Relaxed structures: In0.4375Ga0.5625As0.4375Sb0.5625/In0.1875Al0.8125As0.25Sb0.75 on InAs(001)

Each layer is strained to the substrate's lattice, and an alloy is one quasirandom cell.

A superlattice of the two layers (Al19As16Ga15In14Sb32), relaxed in r2SCAN:
96
Lattice="8.6069 0 0 0 8.6069 0 0 0 36.6669" pbc="T T T"
In 0.008 4.197 0.558
Ga 4.289 4.25 0.702
Ga 0.003 0.105 0.765
Ga 4.302 0.063 0.851
As 6.463 0.045 2.188
As 2.138 0.139 2.152
Sb 2.202 4.185 2.233
Sb 6.396 4.295 2.259
Ga 6.425 6.603 3.631
Ga 2.107 2.04 3.727
Ga 6.491 2.033 3.709
In 2.175 6.577 3.65
As 0 2.07 5.036
Sb 8.503 6.491 5.2
Sb 4.295 2.089 5.265
Sb 4.394 6.51 5.346
In 8.563 4.128 6.666
In 0.055 0.133 6.815
Ga 4.352 4.267 6.798
Ga 4.24 0.032 6.909
As 2.225 0.055 8.316
Sb 2.202 4.291 8.318
Sb 6.379 0.129 8.417
Sb 6.411 4.164 8.456
In 2.115 6.588 9.923
In 2.2 2.065 10.022
In 6.517 6.487 10.004
Ga 6.416 2.102 10.111
As 8.516 2.035 11.433
As 0.026 6.627 11.532
As 4.403 2.095 11.563
Sb 4.298 6.485 11.678
In 8.573 4.307 12.815
Ga 4.349 4.142 12.944
Ga 8.567 0.063 12.975
Ga 4.343 0.137 13.11
As 2.114 0.161 14.33
Sb 2.216 4.181 14.411
As 6.491 0.054 14.474
Sb 6.399 4.297 14.562
In 2.205 6.589 15.808
Ga 2.059 2.05 15.921
Ga 6.417 6.613 15.917
Ga 6.542 2.039 15.998
Sb 4.257 2.057 17.429
As 0.037 2.15 17.363
Sb 8.559 6.413 17.415
Sb 4.358 6.556 17.583
Al 0.019 4.157 18.818
Al 4.29 4.249 18.918
In 0.091 0.083 19.017
Al 4.178 0.071 19.187
Sb 6.485 4.144 20.397
Sb 2.127 4.282 20.469
Sb 6.409 0.129 20.599
As 2.183 0.043 20.666
In 6.448 6.386 22.044
Al 2.155 6.526 21.98
Al 2.08 2.11 22.07
Al 6.558 2.199 22.191
As 0.04 2.236 23.529
Sb 4.289 2.162 23.601
Sb 0.102 6.374 23.633
Sb 4.2 6.458 23.687
In 0.007 0.122 25.137
Al 0.032 4.16 25.102
Al 4.29 0.044 25.199
Al 4.277 4.271 25.186
Sb 2.14 4.226 26.719
Sb 6.466 4.243 26.698
Sb 2.219 0.062 26.83
Sb 6.383 0.056 26.815
Al 2.169 6.412 28.204
Al 6.43 6.427 28.232
Al 2.164 2.189 28.406
Al 6.424 2.18 28.418
As 0.016 2.228 29.695
Sb 0.013 6.365 29.713
As 4.263 2.169 29.787
Sb 4.279 6.433 29.824
Al 4.178 0.139 31.24
Al 0.027 4.176 31.209
In 0.102 0.086 31.256
Al 4.277 4.158 31.272
Sb 6.354 0.122 32.725
As 2.252 0.064 32.816
Sb 6.482 4.152 32.757
Sb 2.129 4.259 32.852
Al 2.195 6.603 34.215
In 6.401 6.467 34.302
Al 2.086 2.02 34.354
Al 6.56 2.097 34.425
As 0.023 1.985 35.775
Sb 0.1 6.608 35.826
Sb 4.315 2.112 35.857
Sb 4.191 6.495 35.983
